Relaxed structures from a DFT study of the reaction H* + H* → H2(g) (recombinative desorption) at the two atoms of one dimer (Si-H and Si-H) on otherwise clean Si(001)-2×1, strained by −3.0% in its plane

They can include metastable forms and reference structures, such as a clean host or a free molecule. Learned potentials proposed many of the starting structures, and made any amorphous part.

A slab (H34Si112), relaxed in r2SCAN+rVV10 with the first 64 atoms held:
146
Lattice="14.9135 0 0 0 14.9135 0 0 0 22.5" pbc="T T F"
H 1.864 0.753 6
H 5.593 0.753 6
H 9.321 0.753 6
H 13.049 0.753 6
H 1.864 2.975 6
H 5.593 2.975 6
H 9.321 2.975 6
H 13.049 2.975 6
H 1.864 4.482 6
H 5.593 4.482 6
H 9.321 4.482 6
H 13.049 4.482 6
H 1.864 6.704 6
H 5.593 6.704 6
H 9.321 6.704 6
H 13.049 6.704 6
H 1.864 8.21 6
H 5.593 8.21 6
H 9.321 8.21 6
H 13.049 8.21 6
H 1.864 10.432 6
H 5.593 10.432 6
H 9.321 10.432 6
H 13.049 10.432 6
H 1.864 11.938 6
H 5.593 11.938 6
H 9.321 11.938 6
H 13.049 11.938 6
H 1.864 14.16 6
H 5.593 14.16 6
H 9.321 14.16 6
H 13.049 14.16 6
Si 1.864 1.864 6.993
Si 5.593 1.864 6.993
Si 9.321 1.864 6.993
Si 13.049 1.864 6.993
Si 1.864 5.593 6.993
Si 5.593 5.593 6.993
Si 9.321 5.593 6.993
Si 13.049 5.593 6.993
Si 1.864 9.321 6.993
Si 5.593 9.321 6.993
Si 9.321 9.321 6.993
Si 13.049 9.321 6.993
Si 1.864 13.049 6.993
Si 5.593 13.049 6.993
Si 9.321 13.049 6.993
Si 13.049 13.049 6.993
Si 0 1.864 8.38
Si 3.728 1.864 8.38
Si 7.457 1.864 8.38
Si 11.185 1.864 8.38
Si 0 5.593 8.38
Si 3.728 5.593 8.38
Si 7.457 5.593 8.38
Si 11.185 5.593 8.38
Si 0 9.321 8.38
Si 3.728 9.321 8.38
Si 7.457 9.321 8.38
Si 11.185 9.321 8.38
Si 0 13.049 8.38
Si 3.728 13.049 8.38
Si 7.457 13.049 8.38
Si 11.185 13.049 8.38
Si 3.749 0 9.768
Si 7.394 0 9.77
Si 11.2 0 9.769
Si 14.851 0 9.769
Si 3.786 3.726 9.767
Si 7.441 3.728 9.766
Si 11.241 3.728 9.774
Si 14.891 3.728 9.765
Si 3.747 7.457 9.766
Si 7.4 7.457 9.764
Si 11.218 7.457 9.76
Si 14.853 7.457 9.77
Si 3.786 11.187 9.766
Si 7.441 11.186 9.766
Si 11.241 11.185 9.774
Si 14.891 11.186 9.765
Si 9.308 7.456 11.044
Si 1.841 0 11.064
Si 9.293 -0.001 11.071
Si 1.884 3.728 11.062
Si 9.339 3.734 11.077
Si 1.843 7.457 11.065
Si 1.884 11.186 11.062
Si 9.339 11.18 11.078
Si 13.019 0 11.246
Si 5.62 3.72 11.237
Si 13.077 3.73 11.247
Si 5.569 7.457 11.239
Si 5.62 11.193 11.237
Si 13.077 11.183 11.247
Si 5.565 0 11.252
Si 13.027 7.457 11.251
Si 1.865 1.865 12.426
Si 9.321 1.865 12.437
Si 1.866 5.591 12.426
Si 9.36 5.61 12.417
Si 1.866 9.323 12.426
Si 9.36 9.303 12.416
Si 1.865 13.049 12.426
Si 9.321 13.049 12.44
Si 5.597 1.866 12.683
Si 13.051 1.864 12.676
Si 5.58 5.586 12.658
Si 13.046 5.589 12.681
Si 5.579 9.327 12.658
Si 13.046 9.324 12.682
Si 5.597 13.048 12.683
Si 13.051 13.049 12.676
Si 7.551 5.629 13.921
Si 7.551 9.285 13.92
Si 0.089 1.745 13.978
Si 7.546 1.738 13.997
Si 3.641 1.984 13.977
Si 11.102 1.975 13.983
Si 3.642 5.47 13.976
Si 11.088 5.527 13.975
Si 0.088 5.708 13.974
Si 0.088 9.203 13.975
Si 3.641 9.445 13.976
Si 11.087 9.387 13.974
Si 3.641 12.932 13.977
Si 11.104 12.939 13.985
Si 0.09 13.165 13.978
Si 7.544 13.176 13.998
Si 2.738 0.001 14.72
Si 10.195 0 14.733
Si 0.993 3.728 14.721
Si 8.505 3.692 14.733
Si 2.744 7.458 14.715
Si 0.994 11.182 14.722
Si 8.503 11.222 14.733
Si 8.199 7.457 15.219
Si 10.59 7.457 15.185
Si 7.991 0.001 15.533
Si 3.197 3.727 15.517
Si 10.701 3.745 15.494
Si 0.543 7.455 15.507
Si 3.198 11.188 15.517
Si 10.7 11.168 15.494
Si 0.536 14.912 15.514
H 7.583 7.457 16.575
H 11.128 7.458 16.576

A slab (H34Si112), relaxed in r2SCAN+rVV10 with the first 64 atoms held:
146
Lattice="14.9135 0 0 0 14.9135 0 0 0 25" pbc="T T F"
H 1.864 0.753 6
H 5.593 0.753 6
H 9.321 0.753 6
H 13.049 0.753 6
H 1.864 2.975 6
H 5.593 2.975 6
H 9.321 2.975 6
H 13.049 2.975 6
H 1.864 4.482 6
H 5.593 4.482 6
H 9.321 4.482 6
H 13.049 4.482 6
H 1.864 6.704 6
H 5.593 6.704 6
H 9.321 6.704 6
H 13.049 6.704 6
H 1.864 8.21 6
H 5.593 8.21 6
H 9.321 8.21 6
H 13.049 8.21 6
H 1.864 10.432 6
H 5.593 10.432 6
H 9.321 10.432 6
H 13.049 10.432 6
H 1.864 11.938 6
H 5.593 11.938 6
H 9.321 11.938 6
H 13.049 11.938 6
H 1.864 14.16 6
H 5.593 14.16 6
H 9.321 14.16 6
H 13.049 14.16 6
Si 1.864 1.864 6.993
Si 5.593 1.864 6.993
Si 9.321 1.864 6.993
Si 13.049 1.864 6.993
Si 1.864 5.593 6.993
Si 5.593 5.593 6.993
Si 9.321 5.593 6.993
Si 13.049 5.593 6.993
Si 1.864 9.321 6.993
Si 5.593 9.321 6.993
Si 9.321 9.321 6.993
Si 13.049 9.321 6.993
Si 1.864 13.049 6.993
Si 5.593 13.049 6.993
Si 9.321 13.049 6.993
Si 13.049 13.049 6.993
Si 0 1.864 8.38
Si 3.728 1.864 8.38
Si 7.457 1.864 8.38
Si 11.185 1.864 8.38
Si 0 5.593 8.38
Si 3.728 5.593 8.38
Si 7.457 5.593 8.38
Si 11.185 5.593 8.38
Si 0 9.321 8.38
Si 3.728 9.321 8.38
Si 7.457 9.321 8.38
Si 11.185 9.321 8.38
Si 0 13.049 8.38
Si 3.728 13.049 8.38
Si 7.457 13.049 8.38
Si 11.185 13.049 8.38
Si 3.749 0 9.768
Si 7.394 0 9.77
Si 11.2 0 9.769
Si 14.851 0 9.769
Si 3.786 3.726 9.766
Si 7.44 3.728 9.766
Si 11.241 3.728 9.774
Si 14.891 3.728 9.765
Si 3.747 7.457 9.766
Si 7.4 7.457 9.764
Si 11.217 7.457 9.76
Si 14.853 7.457 9.77
Si 3.787 11.187 9.766
Si 7.441 11.186 9.767
Si 11.241 11.185 9.774
Si 14.891 11.186 9.765
Si 9.308 7.457 11.045
Si 1.841 0.001 11.064
Si 9.293 -0.001 11.07
Si 1.884 3.729 11.062
Si 9.338 3.735 11.077
Si 1.843 7.457 11.065
Si 1.885 11.188 11.062
Si 9.339 11.18 11.078
Si 13.019 0 11.246
Si 5.619 3.72 11.237
Si 13.077 3.73 11.247
Si 5.569 7.456 11.239
Si 5.62 11.193 11.237
Si 13.077 11.183 11.247
Si 5.565 0 11.252
Si 13.027 7.456 11.251
Si 1.863 1.866 12.425
Si 9.321 1.865 12.436
Si 1.865 5.592 12.427
Si 9.36 5.61 12.418
Si 1.865 9.324 12.425
Si 9.36 9.304 12.416
Si 9.321 13.049 12.44
Si 1.865 13.05 12.427
Si 5.596 1.865 12.683
Si 13.051 1.863 12.676
Si 5.579 5.585 12.658
Si 13.045 5.589 12.681
Si 5.579 9.327 12.658
Si 13.046 9.324 12.681
Si 5.597 13.048 12.683
Si 13.051 13.049 12.676
Si 7.55 5.629 13.922
Si 7.551 9.286 13.92
Si 0.089 1.745 13.978
Si 7.546 1.738 13.995
Si 3.639 1.983 13.976
Si 11.102 1.974 13.981
Si 3.641 5.468 13.978
Si 11.087 5.525 13.975
Si 0.087 5.707 13.975
Si 0.089 9.203 13.974
Si 3.64 9.444 13.976
Si 11.088 9.386 13.974
Si 3.642 12.929 13.979
Si 11.104 12.937 13.986
Si 0.089 13.165 13.978
Si 7.544 13.176 13.999
Si 2.736 -0.001 14.719
Si 10.194 -0.001 14.733
Si 0.99 3.728 14.724
Si 8.507 3.692 14.73
Si 2.744 7.455 14.714
Si 0.993 11.182 14.722
Si 8.506 11.222 14.733
Si 8.199 7.458 15.219
Si 10.59 7.456 15.185
Si 7.991 0.002 15.533
Si 3.195 3.725 15.518
Si 10.702 3.743 15.495
Si 0.543 7.455 15.507
Si 3.197 11.185 15.518
Si 10.701 11.166 15.495
Si 0.535 14.912 15.514
H 7.583 7.458 16.575
H 11.128 7.457 16.577
